Relaxed structures: I-42d CuInSe2(101) on P-4m2 InGaSb2(100) [zincblende (110)]

3 cells of CuInSe2(101) on 4 of InGaSb2(100), with [1-3-1] along [021]; the film is strained by +2.4% and −1.5% in the plane and −0.6% along its normal. The learned potential PET-MAD placed the film on the substrate, for up to three pairs of terminations. DFT then relaxed up to 6 Å on each side of the interface, with the rest of the substrate held and the rest of the film rigid, and the same atoms of each slab alone.

The interface (30 Cu, 20 Ga, 50 In, 40 Sb and 60 Se atoms), relaxed in r2SCAN+rVV10:
200
Lattice="8.8893 6.3882 0 -8.8893 6.3882 0 0 0 60.48" pbc="T T F"
Sb -0.003 1.559 6.776
Sb -4.447 7.947 6.776
Sb -0.003 7.947 6.776
Sb 4.442 7.947 6.776
Ga -2.225 2.757 7.637
Ga 2.219 2.757 7.637
Ga -2.225 9.146 7.637
Ga 2.219 9.146 7.637
In 0.003 0.08 9.209
In -4.442 6.468 9.209
In 0.003 6.468 9.209
In 4.447 6.468 9.209
Sb -2.223 4.736 9.369
Sb 2.222 4.736 9.369
Sb -2.223 11.124 9.369
Sb 2.222 11.124 9.369
Sb 0 1.708 11.537
Ga -2.222 3.194 11.537
Ga 2.222 3.194 11.537
Sb -4.445 8.096 11.537
Sb 0 8.096 11.537
Sb 4.445 8.096 11.537
Ga -2.222 9.582 11.537
Ga 2.222 9.582 11.537
In 0 0 13.759
Sb -2.222 4.681 13.759
Sb 2.222 4.681 13.759
In -4.445 6.388 13.759
In 0 6.388 13.759
In 4.445 6.388 13.759
Sb -2.222 11.069 13.759
Sb 2.222 11.069 13.759
Sb 0 1.708 15.982
Ga -2.222 3.194 15.982
Ga 2.222 3.194 15.982
Sb -4.445 8.096 15.982
Sb 0 8.096 15.982
Sb 4.445 8.096 15.982
Ga -2.222 9.582 15.982
Ga 2.222 9.582 15.982
In 0 0 18.204
Sb -2.222 4.681 18.204
Sb 2.222 4.681 18.204
In -4.445 6.388 18.204
In 0 6.388 18.204
In 4.445 6.388 18.204
Sb -2.222 11.069 18.204
Sb 2.222 11.069 18.204
Sb 0 1.708 20.426
Ga -2.222 3.194 20.426
Ga 2.222 3.194 20.426
Sb -4.445 8.096 20.426
Sb 0 8.096 20.426
Sb 4.445 8.096 20.426
Ga -2.222 9.582 20.426
Ga 2.222 9.582 20.426
In -4.407 6.374 22.621
In -0.018 6.369 22.637
Sb 2.252 11.08 22.611
Sb -2.231 11.163 22.565
In 0.026 0.021 22.674
Sb -2.225 4.627 22.658
Sb 2.216 4.692 22.655
In 4.414 6.46 22.761
Sb -4.456 8.229 24.717
Ga -2.207 9.621 24.693
Ga 2.097 3.13 24.823
Sb 0.041 8.217 24.762
Ga 2.326 9.588 24.806
Sb -0.087 1.642 24.956
Ga -2.243 3.288 24.975
Sb 4.464 8.025 25.149
In -0.031 6.406 26.835
Sb -6.422 4.851 26.874
In -4.179 6.536 26.858
Sb -2.148 10.985 26.972
Sb 1.989 4.485 27.119
Sb -2.215 4.671 27.23
In 0.079 12.682 27.246
In 4.316 6.049 27.335
Se -1.178 1.702 28.794
Se 1.517 7.729 28.87
Se -4.673 8.225 28.861
In 2.796 9.975 29.384
In 0.459 3.684 29.484
In -2.72 9.873 29.492
Se 4.568 5.561 30.157
Se -1.353 5.436 30.318
Se -7.589 5.518 30.344
In 6.189 7.493 30.846
In -5.858 7.316 30.983
In 0.153 7.37 31.027
Se 4.519 9.455 31.402
Se 1.709 3.069 31.701
Se -1.361 9.416 31.67
Cu -2.828 4.8 32.094
Cu 3.179 4.947 32.081
Cu 0.083 11.261 32.275
Se -4.095 6.743 32.802
Se 7.732 6.858 32.84
Se 1.886 6.827 32.875
Cu 3.246 8.78 33.344
Cu 0.188 2.392 33.435
Cu -2.836 8.698 33.439
Se -1.353 4.175 33.914
Se 4.604 4.18 33.895
Se 1.655 10.536 33.931
In -5.772 6.168 34.718
In 0.154 6.168 34.718
In 6.08 6.168 34.718
Se 1.465 1.7 35.357
Se -1.498 8.088 35.357
Se 4.428 8.088 35.357
In -2.806 3.622 35.999
In 3.12 3.622 35.999
In 0.157 10.01 35.999
Se -4.298 5.609 36.804
Se 1.628 5.609 36.804
Se 7.554 5.609 36.804
Cu 0.155 1.061 37.286
Cu -2.808 7.449 37.286
Cu 3.118 7.449 37.286
Se -1.171 2.969 37.93
Se -4.134 9.357 37.93
Se 1.792 9.357 37.93
Cu -5.774 4.878 38.574
Cu 0.152 4.878 38.574
Cu 6.079 4.878 38.574
Se -7.261 6.716 39.056
Se -1.334 6.716 39.056
Se 4.592 6.716 39.056
In -2.809 2.32 39.864
In 3.117 2.32 39.864
In 0.154 8.708 39.864
Se -4.461 4.24 40.502
Se 1.465 4.24 40.502
Se -1.498 10.629 40.502
In -2.806 6.163 41.144
In 3.12 6.163 41.144
In 0.157 12.551 41.144
Se -1.335 1.762 41.949
Se -4.299 8.15 41.949
Se 1.628 8.15 41.949
Cu 0.155 3.602 42.431
Cu -2.808 9.99 42.431
Cu 3.118 9.99 42.431
Se -7.097 5.51 43.075
Se -1.171 5.51 43.075
Se 4.755 5.51 43.075
Cu -5.774 7.419 43.72
Cu 0.152 7.419 43.72
Cu 6.079 7.419 43.72
Se 1.629 2.869 44.201
Se -1.334 9.257 44.201
Se 4.592 9.257 44.201
In -2.809 4.861 45.009
In 3.117 4.861 45.009
In 0.154 11.249 45.009
Se -4.461 6.781 45.647
Se 1.465 6.781 45.647
Se 7.391 6.781 45.647
In 0.157 2.315 46.289
In -2.806 8.704 46.289
In 3.12 8.704 46.289
Se -1.335 4.303 47.095
Se 4.591 4.303 47.095
Se 1.628 10.691 47.095
Cu -5.771 6.143 47.577
Cu 0.155 6.143 47.577
Cu 6.081 6.143 47.577
Se 1.792 1.662 48.221
Se -1.171 8.05 48.221
Se 4.755 8.05 48.221
Cu -2.811 3.571 48.865
Cu 3.115 3.571 48.865
Cu 0.152 9.96 48.865
Se -4.303 5.401 49.338
Se 1.624 5.401 49.338
Se -1.339 11.79 49.338
In 0.168 0.966 50.15
In -2.795 7.354 50.15
In 3.131 7.354 50.15
Se -1.416 2.974 50.741
Se -4.379 9.362 50.741
Se 1.548 9.362 50.741
In -5.66 4.856 51.533
In 0.266 4.856 51.533
In 6.192 4.856 51.533
Se -7.118 6.966 52.18
Se -1.192 6.966 52.18
Se 4.734 6.966 52.18
Cu -3.105 2.91 52.343
Cu 2.821 2.91 52.343
Cu -0.142 9.298 52.343
Cu -2.81 5.541 52.925
Cu 3.116 5.542 52.925
Cu 0.153 11.93 52.925
Se -4.452 4.207 53.707
Se 1.475 4.207 53.707
Se -1.488 10.595 53.707

The strained slab of I-42d CuInSe2(101) alone (30 Cu, 30 In and 60 Se atoms), relaxed in r2SCAN+rVV10:
120
Lattice="8.8893 6.3882 0 -8.8893 6.3882 0 0 0 38.4" pbc="T T F"
Se -1.25 1.52 6.777
Se -4.213 7.908 6.777
Se 1.714 7.908 6.776
Se -7.488 5.537 7.958
Se -1.562 5.537 7.959
Se 4.364 5.538 7.96
In -0.262 3.365 8.143
In -3.226 9.754 8.143
In 2.702 9.753 8.143
In -5.785 7.322 8.709
In 0.142 7.322 8.708
In 6.067 7.322 8.708
Se -4.154 3.033 9.651
Se 1.773 3.033 9.651
Se -1.189 9.421 9.651
Cu -2.673 4.959 10.002
Cu 3.253 4.959 10.002
Cu 0.29 11.347 10.002
Se -4.14 6.77 10.701
Se 1.786 6.77 10.701
Se 7.712 6.77 10.7
Cu 0.151 2.306 11.298
Cu -2.812 8.694 11.298
Cu 3.114 8.694 11.298
Se -1.314 4.162 11.839
Se 4.612 4.162 11.839
Se 1.649 10.551 11.839
In -5.769 6.16 12.635
In 0.157 6.16 12.635
In 6.083 6.16 12.635
Se 1.468 1.692 13.273
Se -1.495 8.08 13.273
Se 4.431 8.08 13.273
In -2.804 3.614 13.915
In 3.122 3.614 13.915
In 0.159 10.003 13.915
Se -4.296 5.602 14.72
Se 1.63 5.602 14.72
Se 7.557 5.602 14.72
Cu 0.158 1.053 15.203
Cu -2.805 7.442 15.203
Cu 3.121 7.442 15.203
Se -1.168 2.961 15.847
Se -4.131 9.349 15.847
Se 1.795 9.349 15.847
Cu -5.771 4.87 16.491
Cu 0.155 4.87 16.491
Cu 6.081 4.87 16.491
Se -7.258 6.709 16.972
Se -1.332 6.709 16.972
Se 4.595 6.709 16.972
In -2.806 2.313 17.78
In 3.12 2.313 17.78
In 0.157 8.701 17.78
Se -4.458 4.233 18.419
Se 1.468 4.233 18.419
Se -1.495 10.621 18.419
In -2.804 6.155 19.061
In 3.123 6.155 19.061
In 0.159 12.543 19.061
Se -1.333 1.754 19.866
Se -4.296 8.143 19.866
Se 1.63 8.143 19.866
Cu 0.158 3.594 20.348
Cu -2.805 9.982 20.348
Cu 3.121 9.982 20.348
Se -7.094 5.502 20.992
Se -1.168 5.502 20.992
Se 4.758 5.502 20.992
Cu -5.771 7.411 21.637
Cu 0.155 7.411 21.637
Cu 6.081 7.411 21.637
Se 1.631 2.861 22.118
Se -1.332 9.249 22.118
Se 4.595 9.249 22.118
In -2.806 4.853 22.926
In 3.12 4.853 22.926
In 0.157 11.242 22.926
Se -4.458 6.774 23.564
Se 1.468 6.774 23.564
Se 7.394 6.774 23.564
In 0.159 2.308 24.206
In -2.804 8.696 24.206
In 3.123 8.696 24.206
Se -1.333 4.295 25.011
Se 4.593 4.295 25.011
Se 1.63 10.684 25.011
Cu -5.769 6.135 25.493
Cu 0.158 6.135 25.493
Cu 6.084 6.135 25.493
Se 1.795 1.655 26.138
Se -1.168 8.043 26.138
Se 4.758 8.043 26.138
Cu -2.808 3.564 26.782
Cu 3.118 3.564 26.782
Cu 0.155 9.952 26.782
Se -4.3 5.394 27.255
Se 1.626 5.394 27.255
Se -1.337 11.782 27.255
In 0.17 0.959 28.067
In -2.793 7.347 28.067
In 3.134 7.347 28.067
Se -1.413 2.966 28.658
Se -4.376 9.354 28.658
Se 1.55 9.354 28.658
In -5.657 4.849 29.45
In 0.269 4.849 29.45
In 6.195 4.849 29.45
Se -7.116 6.959 30.097
Se -1.189 6.959 30.097
Se 4.737 6.959 30.097
Cu -3.102 2.903 30.26
Cu 2.824 2.903 30.26
Cu -0.139 9.291 30.26
Cu -2.808 5.534 30.841
Cu 3.119 5.534 30.841
Cu 0.155 11.922 30.841
Se -4.449 4.2 31.624
Se 1.477 4.2 31.624
Se -1.486 10.588 31.624

The interface (30 Cu, 20 Ga, 50 In, 40 Sb and 60 Se atoms), relaxed in r2SCAN+rVV10:
200
Lattice="8.8893 6.3882 0 -8.8893 6.3882 0 0 0 60.48" pbc="T T F"
Sb -2.229 4.46 6.866
Sb 2.215 4.46 6.866
Sb -2.229 10.848 6.866
Sb 2.215 10.848 6.866
In -4.452 5.939 7.616
In -0.007 5.939 7.616
In 4.438 5.939 7.616
In -0.007 12.327 7.616
Ga -2.217 3.246 9.248
Ga 2.228 3.246 9.248
Ga -2.217 9.634 9.248
Ga 2.228 9.634 9.248
Sb 0.003 1.752 9.308
Sb -4.441 8.14 9.308
Sb 0.003 8.14 9.308
Sb 4.448 8.14 9.308
In 0 0 11.525
Sb -2.222 4.681 11.525
Sb 2.222 4.681 11.525
In -4.445 6.388 11.525
In 0 6.388 11.525
In 4.445 6.388 11.525
Sb -2.222 11.069 11.525
Sb 2.222 11.069 11.525
Sb 0 1.708 13.748
Ga -2.222 3.194 13.748
Ga 2.222 3.194 13.748
Sb -4.445 8.096 13.748
Sb 0 8.096 13.748
Sb 4.445 8.096 13.748
Ga -2.222 9.582 13.748
Ga 2.222 9.582 13.748
In 0 0 15.97
Sb -2.222 4.681 15.97
Sb 2.222 4.681 15.97
In -4.445 6.388 15.97
In 0 6.388 15.97
In 4.445 6.388 15.97
Sb -2.222 11.069 15.97
Sb 2.222 11.069 15.97
Sb 0 1.708 18.192
Ga -2.222 3.194 18.192
Ga 2.222 3.194 18.192
Sb -4.445 8.096 18.192
Sb 0 8.096 18.192
Sb 4.445 8.096 18.192
Ga -2.222 9.582 18.192
Ga 2.222 9.582 18.192
In 0 0 20.415
Sb -2.222 4.681 20.415
Sb 2.222 4.681 20.415
In -4.445 6.388 20.415
In 0 6.388 20.415
In 4.445 6.388 20.415
Sb -2.222 11.069 20.415
Sb 2.222 11.069 20.415
Sb -0.026 1.769 22.599
Ga 2.224 3.19 22.626
Sb -4.436 8.089 22.631
Ga 2.194 9.531 22.58
Ga -2.213 9.556 22.584
Ga -2.263 3.247 22.729
Sb -0.025 8.038 22.666
Sb 4.427 8.084 22.673
Sb 6.62 4.785 24.684
Sb 2.254 11.114 24.705
In 0.014 12.747 24.714
Sb 2.073 4.647 24.85
In 4.294 6.332 24.879
In -4.38 6.378 24.859
Sb -2.224 4.59 25.115
In -0.079 6.508 25.054
Ga 2.153 9.642 26.88
Ga -2.048 9.73 26.855
Sb -4.288 8.267 26.961
Sb 0.076 1.49 27.074
Ga 2.185 3.154 27.107
Ga -2.323 2.705 27.219
Sb 4.144 7.921 27.208
Sb -0.051 8.127 27.352
Se 1.112 4.891 28.606
Se -6.033 5.07 28.6
Se 6.378 4.998 28.695
In -3.982 6.755 29.321
In 8.282 6.68 29.494
In 2.647 6.912 29.473
Se -2.234 2.432 29.994
Se 0.805 8.554 30.421
Se -5.476 8.659 30.35
In -0.506 4.286 30.653
In 5.169 4.076 30.841
In 2.167 10.625 30.953
Se -2.248 6.185 31.303
Se 3.897 6.224 31.647
Se -8.217 6.263 31.708
Cu 5.284 8.187 31.941
Cu -0.798 7.945 32.094
Cu 2.168 1.695 32.27
Se -4.926 3.659 32.746
Se -2.001 9.932 32.728
Se 0.933 3.695 32.751
Cu -3.534 5.568 33.262
Cu 2.313 5.59 33.346
Cu -0.816 11.899 33.43
Se 6.667 7.416 33.816
Se -5.118 7.331 33.878
Se 0.759 7.355 33.862
In -0.711 2.982 34.646
In -3.674 9.37 34.646
In 2.252 9.37 34.646
Se -2.363 4.902 35.284
Se 3.563 4.902 35.284
Se 0.6 11.29 35.284
In -6.635 6.825 35.926
In -0.708 6.825 35.926
In 5.218 6.825 35.926
Se 0.763 2.424 36.732
Se -2.2 8.812 36.732
Se 3.726 8.812 36.732
Cu -3.673 4.263 37.214
Cu 2.253 4.263 37.214
Cu -0.71 10.652 37.214
Se -4.999 6.171 37.858
Se 0.928 6.171 37.858
Se 6.854 6.171 37.858
Cu -0.713 1.692 38.502
Cu -3.676 8.081 38.502
Cu 2.251 8.081 38.502
Se -2.199 3.531 38.984
Se 3.727 3.531 38.984
Se 0.764 9.919 38.984
In -6.637 5.523 39.791
In -0.711 5.523 39.791
In 5.215 5.523 39.791
Se 0.6 1.055 40.43
Se -2.363 7.443 40.43
Se 3.563 7.443 40.43
In -3.671 2.977 41.072
In 2.255 2.977 41.072
In -0.708 9.365 41.072
Se -5.163 4.965 41.877
Se 0.763 4.965 41.877
Se 6.689 4.965 41.877
Cu -3.673 6.804 42.359
Cu 2.253 6.804 42.359
Cu 8.179 6.804 42.359
Se -2.036 2.324 43.003
Se -4.999 8.712 43.003
Se 0.927 8.712 43.003
Cu -0.713 4.233 43.648
Cu 5.214 4.233 43.648
Cu 2.251 10.621 43.648
Se -8.125 6.072 44.129
Se -2.199 6.072 44.129
Se 3.727 6.072 44.129
In 2.252 1.675 44.937
In -0.711 8.064 44.937
In 5.215 8.064 44.937
Se 0.6 3.596 45.575
Se -2.363 9.984 45.575
Se 3.563 9.984 45.575
In -3.671 5.518 46.217
In 2.255 5.518 46.217
In -0.708 11.906 46.217
Se -5.163 7.505 47.023
Se 0.763 7.505 47.023
Se 6.689 7.505 47.023
Cu -0.71 2.957 47.505
Cu -3.673 9.345 47.505
Cu 2.253 9.345 47.505
Se -2.036 4.865 48.149
Se 3.891 4.865 48.149
Se 0.927 11.253 48.149
Cu -6.639 6.774 48.793
Cu -0.713 6.774 48.793
Cu 5.214 6.774 48.793
Se 0.759 2.216 49.266
Se -2.204 8.604 49.266
Se 3.722 8.604 49.266
In -3.66 4.169 50.078
In 2.266 4.169 50.078
In -0.697 10.557 50.078
Se -5.244 6.176 50.669
Se 0.683 6.176 50.669
Se 6.609 6.176 50.669
In -0.599 1.671 51.461
In -3.562 8.059 51.461
In 2.364 8.059 51.461
Se -2.057 3.781 52.108
Se 3.869 3.781 52.108
Se 0.906 10.169 52.108
Cu -6.933 6.113 52.271
Cu -1.007 6.113 52.271
Cu 4.919 6.113 52.271
Cu 2.251 2.356 52.853
Cu -0.712 8.744 52.853
Cu 5.214 8.744 52.853
Se 0.61 1.022 53.635
Se -2.354 7.41 53.635
Se 3.573 7.41 53.635

The interface (30 Cu, 20 Ga, 50 In, 40 Sb and 60 Se atoms), relaxed in r2SCAN+rVV10:
200
Lattice="8.8893 6.3882 0 -8.8893 6.3882 0 0 0 60.48" pbc="T T F"
Sb -0.003 1.559 6.775
Sb -4.447 7.947 6.775
Sb -0.003 7.947 6.775
Sb 4.442 7.947 6.775
Ga -2.225 2.757 7.635
Ga 2.219 2.757 7.635
Ga -2.225 9.146 7.635
Ga 2.219 9.146 7.635
In 0.003 0.08 9.207
In -4.442 6.468 9.207
In 0.003 6.468 9.207
In 4.447 6.468 9.207
Sb -2.223 4.736 9.368
Sb 2.222 4.736 9.368
Sb -2.223 11.124 9.368
Sb 2.222 11.124 9.368
Sb 0 1.708 11.535
Ga -2.222 3.194 11.535
Ga 2.222 3.194 11.535
Sb -4.445 8.096 11.535
Sb 0 8.096 11.535
Sb 4.445 8.096 11.535
Ga -2.222 9.582 11.535
Ga 2.222 9.582 11.535
In 0 0 13.758
Sb -2.222 4.681 13.758
Sb 2.222 4.681 13.758
In -4.445 6.388 13.758
In 0 6.388 13.758
In 4.445 6.388 13.758
Sb -2.222 11.069 13.758
Sb 2.222 11.069 13.758
Sb 0 1.708 15.98
Ga -2.222 3.194 15.98
Ga 2.222 3.194 15.98
Sb -4.445 8.096 15.98
Sb 0 8.096 15.98
Sb 4.445 8.096 15.98
Ga -2.222 9.582 15.98
Ga 2.222 9.582 15.98
In 0 0 18.202
Sb -2.222 4.681 18.202
Sb 2.222 4.681 18.202
In -4.445 6.388 18.202
In 0 6.388 18.202
In 4.445 6.388 18.202
Sb -2.222 11.069 18.202
Sb 2.222 11.069 18.202
Sb 0 1.708 20.424
Ga -2.222 3.194 20.424
Ga 2.222 3.194 20.424
Sb -4.445 8.096 20.424
Sb 0 8.096 20.424
Sb 4.445 8.096 20.424
Ga -2.222 9.582 20.424
Ga 2.222 9.582 20.424
In -4.44 6.33 22.595
In 0.019 6.354 22.617
Sb -2.23 11.129 22.569
Sb 2.182 11.104 22.596
In -0.016 0.079 22.718
Sb -2.203 4.65 22.69
Sb 2.238 4.663 22.658
In 4.425 6.451 22.71
Ga -2.233 9.494 24.624
Sb -4.467 8.067 24.768
Sb 0.023 8.105 24.793
Ga 2.143 9.691 24.828
Ga 2.265 3.226 24.921
Sb 4.43 8.262 24.928
Sb -0.006 1.736 25.031
Ga -2.187 3.289 25.026
In 4.444 6.097 26.648
In -4.589 6.314 26.915
In 0.16 6.315 26.918
Sb -2.356 10.702 26.904
In -0.214 12.468 26.975
Sb 2.141 10.983 27.136
Sb 2.275 4.509 27.256
Sb -2.184 4.842 27.264
Cu -3.075 9.276 28.816
Se 6.909 7.434 28.96
Cu 2.418 9.328 28.959
Cu -1.293 3.324 29.109
Se 1.138 7.412 29.217
Se -4.353 7.406 29.333
Cu -3.03 5.228 29.759
Cu 2.266 5.431 29.93
Cu 8.161 5.88 30.16
Se 0.849 3.541 30.322
Se -4.725 3.583 30.392
Se -1.721 10.114 30.562
In -6.283 8.055 30.974
In 5.559 7.889 31.151
In -0.375 7.978 31.231
Se 3.829 5.98 31.678
Se -7.874 6.109 31.727
Se -2.011 6.022 31.805
In 2.594 10.508 32.412
In -0.434 4.066 32.514
In 5.48 4.117 32.493
Se -4.898 8.507 33.192
Se -1.899 2.052 33.275
Se 1.141 8.523 33.282
Cu -0.325 0.259 33.671
Cu -3.364 6.703 33.7
Cu 2.626 6.655 33.668
Se -4.67 4.771 34.356
Se 1.257 4.771 34.356
Se -1.707 11.159 34.356
Cu -3.347 2.862 35
Cu 2.58 2.862 35
Cu -0.383 9.25 35
Se 1.093 1.023 35.482
Se -1.87 7.412 35.482
Se 4.056 7.412 35.482
In -6.308 5.419 36.29
In -0.382 5.419 36.29
In 5.545 5.419 36.29
Se -2.034 3.499 36.928
Se 3.892 3.499 36.928
Se 0.929 9.887 36.928
In -0.379 1.577 37.57
In -3.342 7.965 37.57
In 2.584 7.965 37.57
Se -4.834 5.978 38.375
Se 1.092 5.978 38.375
Se 7.018 5.978 38.375
Cu -3.344 4.138 38.857
Cu 2.582 4.138 38.857
Cu -0.381 10.526 38.857
Se 1.257 2.23 39.501
Se -1.707 8.618 39.501
Se 4.22 8.618 39.501
Cu -6.31 6.709 40.146
Cu -0.384 6.709 40.146
Cu 5.543 6.709 40.146
Se -1.87 4.871 40.627
Se 4.056 4.871 40.627
Se 1.093 11.259 40.627
In -0.382 2.878 41.435
In -3.345 9.267 41.435
In 2.581 9.267 41.435
Se -4.997 7.346 42.073
Se 0.929 7.346 42.073
Se 6.855 7.346 42.073
In -3.342 5.424 42.715
In 2.584 5.424 42.715
In -0.379 11.812 42.715
Se 1.092 3.437 43.521
Se -1.871 9.825 43.521
Se 4.055 9.825 43.521
Cu -6.307 7.985 44.003
Cu -0.381 7.985 44.003
Cu 5.545 7.985 44.003
Se -7.633 6.077 44.647
Se -1.707 6.077 44.647
Se 4.22 6.077 44.647
Cu -0.383 4.168 45.291
Cu 5.543 4.168 45.291
Cu 2.58 10.556 45.291
Se -1.87 2.33 45.772
Se -4.833 8.718 45.772
Se 1.093 8.718 45.772
In -0.382 0.338 46.58
In -3.345 6.726 46.58
In 2.581 6.726 46.58
Se -4.997 4.806 47.219
Se 0.929 4.806 47.219
Se -2.034 11.194 47.219
In -3.342 2.883 47.861
In 2.584 2.883 47.861
In -0.379 9.272 47.861
Se 1.11 0.888 48.656
Se -1.854 7.276 48.656
Se 4.073 7.276 48.656
Cu -6.314 5.419 49.192
Cu -0.388 5.419 49.192
Cu 5.539 5.419 49.192
Se -1.715 3.496 49.794
Se 4.211 3.496 49.794
Se 1.248 9.884 49.794
Cu -0.249 1.682 50.495
Cu -3.213 8.071 50.495
Cu 2.714 8.071 50.495
Se -4.693 6.146 50.842
Se 1.233 6.146 50.842
Se 7.159 6.146 50.842
In -3.36 4.049 51.786
In 2.567 4.049 51.786
In -0.397 10.437 51.786
In -6.725 6.48 52.351
In -0.799 6.48 52.351
In 5.127 6.48 52.351
Se 0.863 2.264 52.536
Se -2.1 8.652 52.536
Se 3.827 8.652 52.536
Se -1.787 4.635 53.718
Se 4.139 4.635 53.718
Se 1.176 11.024 53.718

The strained slab of I-42d CuInSe2(101) alone (30 Cu, 30 In and 60 Se atoms), relaxed in r2SCAN+rVV10:
120
Lattice="8.8893 6.3882 0 -8.8893 6.3882 0 0 0 38.4" pbc="T T F"
Se -4.989 7.321 6.778
Se 0.937 7.321 6.778
Se 6.863 7.322 6.778
Cu -0.386 2.283 7.517
Cu -3.349 8.672 7.516
Cu 2.578 8.672 7.516
Cu -3.648 6.034 8.147
Cu 2.278 6.033 8.147
Cu 8.204 6.034 8.147
Se -4.707 3.7 8.29
Se 1.22 3.7 8.29
Se -1.743 10.088 8.29
In -6.2 7.988 8.948
In -0.273 7.988 8.948
In 5.652 7.988 8.948
Se -7.887 6.108 9.735
Se -1.96 6.108 9.735
Se 3.966 6.108 9.736
In -0.378 4.095 10.334
In 5.548 4.094 10.334
In 2.585 10.483 10.334
Se -1.886 2.137 11.143
Se -4.849 8.525 11.142
Se 1.077 8.525 11.143
Cu -0.391 0.308 11.62
Cu -3.354 6.697 11.62
Cu 2.572 6.697 11.621
Se -4.675 4.782 12.261
Se 1.251 4.782 12.261
Se -1.712 11.17 12.261
Cu -3.352 2.872 12.906
Cu 2.574 2.872 12.906
Cu -0.389 9.261 12.906
Se 1.088 1.034 13.387
Se -1.875 7.422 13.387
Se 4.051 7.422 13.387
In -6.313 5.43 14.195
In -0.387 5.43 14.195
In 5.539 5.43 14.195
Se -2.039 3.51 14.833
Se 3.887 3.51 14.833
Se 0.924 9.898 14.833
In -0.384 1.588 15.475
In -3.348 7.976 15.475
In 2.579 7.976 15.475
Se -4.84 5.988 16.281
Se 1.087 5.988 16.281
Se 7.013 5.988 16.281
Cu -3.349 4.149 16.762
Cu 2.577 4.149 16.762
Cu -0.386 10.537 16.762
Se 1.251 2.241 17.407
Se -1.712 8.629 17.407
Se 4.214 8.629 17.407
Cu -6.315 6.72 18.051
Cu -0.389 6.72 18.051
Cu 5.537 6.72 18.051
Se -1.875 4.881 18.532
Se 4.051 4.881 18.532
Se 1.088 11.27 18.532
In -0.387 2.889 19.34
In -3.35 9.278 19.34
In 2.576 9.278 19.34
Se -5.002 7.357 19.979
Se 0.924 7.357 19.979
Se 6.85 7.357 19.979
In -3.348 5.435 20.621
In 2.579 5.435 20.621
In -0.384 11.823 20.621
Se 1.087 3.448 21.426
Se -1.876 9.836 21.426
Se 4.05 9.836 21.426
Cu -6.312 7.996 21.908
Cu -0.386 7.996 21.908
Cu 5.54 7.996 21.908
Se -7.638 6.088 22.552
Se -1.712 6.088 22.552
Se 4.214 6.088 22.552
Cu -0.389 4.179 23.197
Cu 5.537 4.179 23.197
Cu 2.574 10.567 23.197
Se -1.875 2.341 23.678
Se -4.838 8.729 23.678
Se 1.088 8.729 23.678
In -0.387 0.348 24.486
In -3.35 6.737 24.486
In 2.576 6.737 24.486
Se -5.002 4.816 25.124
Se 0.924 4.816 25.124
Se -2.039 11.205 25.124
In -3.348 2.894 25.766
In 2.579 2.894 25.766
In -0.384 9.282 25.766
Se 1.104 0.899 26.561
Se -1.859 7.287 26.561
Se 4.067 7.287 26.561
Cu -6.319 5.43 27.097
Cu -0.393 5.43 27.097
Cu 5.534 5.43 27.097
Se -1.72 3.506 27.7
Se 4.206 3.506 27.7
Se 1.243 9.895 27.7
Cu -0.255 1.693 28.4
Cu -3.218 8.082 28.4
Cu 2.708 8.082 28.4
Se -4.698 6.157 28.747
Se 1.228 6.157 28.747
Se 7.154 6.157 28.747
In -3.365 4.059 29.692
In 2.561 4.059 29.692
In -0.402 10.448 29.692
In -6.73 6.491 30.256
In -0.804 6.491 30.256
In 5.122 6.491 30.256
Se 0.858 2.274 30.442
Se -2.105 8.662 30.442
Se 3.821 8.662 30.442
Se -1.792 4.646 31.623
Se 4.134 4.646 31.623
Se 1.171 11.034 31.623
